Relaxed crystal structures

BiF5 (I4/m), relaxed in r2SCAN:
{"group": "I4/m", "cell": {"a": 6.482, "c": 4.276}, "sites": [["Bi", "2a", 0, 0, 0], ["F", "2b", 0, 0, 0.5], ["F", "8h", 0.287, 0.098, 0]]}

LiBiF6 (R-3), relaxed in r2SCAN:
{"group": "R-3", "cell": {"a": 5.107, "c": 14.019}, "sites": [["Li", "3a", 0, 0, 0], ["Bi", "3b", 0, 0, 0.5], ["F", "18f", 0.029, 0.3336, 0.5828]]}

NaBiF6 (R-3), relaxed in r2SCAN:
{"group": "R-3", "cell": {"a": 5.314, "c": 15.372}, "sites": [["Na", "3a", 0, 0, 0], ["Bi", "3b", 0, 0, 0.5], ["F", "18f", 0.0122, 0.312, 0.5761]]}

BiMgF7 (Imma), relaxed in r2SCAN:
{"group": "Imma", "cell": {"a": 7.305, "b": 11.313, "c": 7.08}, "sites": [["Mg", "4c", 0.25, 0.25, 0.25], ["Bi", "4b", 0, 0, 0.5], ["F", "4e", 0, 0.25, 0.1881], ["F", "8h", 0, 0.4556, 0.7677], ["F", "16j", 0.1977, 0.3777, 0.4487]]}

CaBiF7 (P21), relaxed in r2SCAN:
{"group": "P2_1", "cell": {"a": 6.12, "b": 5.746, "c": 8.427, "beta": 105.84}, "sites": [["Ca", "2a", 0.1378, 0.25, 0.1751], ["Bi", "2a", 0.3237, 0.2303, 0.7243], ["F", "2a", 0.9255, 0.0567, 0.976], ["F", "2a", 0.3821, 0.206, 0.9684], ["F", "2a", 0.2814, 0.2367, 0.4804], ["F", "2a", 0.1265, 0.5131, 0.7045], ["F", "2a", 0.0508, 0.0224, 0.6855], ["F", "2a", 0.6016, 0.4287, 0.7506], ["F", "2a", 0.5064, -0.0598, 0.7258]]}

SrBiF7 (P21), relaxed in r2SCAN:
{"group": "P2_1", "cell": {"a": 6.732, "b": 5.505, "c": 8.622, "beta": 104.43}, "sites": [["Sr", "2a", 0.1454, 0.25, 0.1683], ["Bi", "2a", 0.3116, 0.2276, 0.7174], ["F", "2a", 0.9051, 0.1489, 0.9344], ["F", "2a", 0.3587, 0.2059, 0.956], ["F", "2a", 0.2698, 0.2457, 0.4796], ["F", "2a", 0.114, 0.5004, 0.713], ["F", "2a", 0.0801, -0.0098, 0.6819], ["F", "2a", 0.5474, 0.4564, 0.7392], ["F", "2a", 0.5027, -0.0514, 0.7229]]}

CaBiF7 (Pmmn), relaxed in r2SCAN:
{"group": "Pmmn", "origin": 2, "cell": {"a": 5.759, "b": 6.275, "c": 8.017}, "sites": [["Ca", "2a", 0.25, 0.25, 0.2312], ["Bi", "2a", 0.25, 0.25, 0.7692], ["F", "2a", 0.25, 0.25, 0.5144], ["F", "4f", 0.4601, 0.25, 0.9799], ["F", "8g", 0.4818, 0.4889, 0.7224]]}

CaBiF7 (P21212), relaxed in r2SCAN:
{"group": "P2_12_12", "cell": {"a": 5.411, "b": 6.22, "c": 8.008}, "sites": [["Ca", "2a", 0, 0, 0.2319], ["Bi", "2a", 0, 0, 0.7706], ["F", "2a", 0, 0, 0.515], ["F", "4c", 0.1554, 0.2937, 0.7198], ["F", "4c", 0.1858, 0.3278, 0.271], ["F", "4c", 0.209, 0.0723, 0.9812]]}
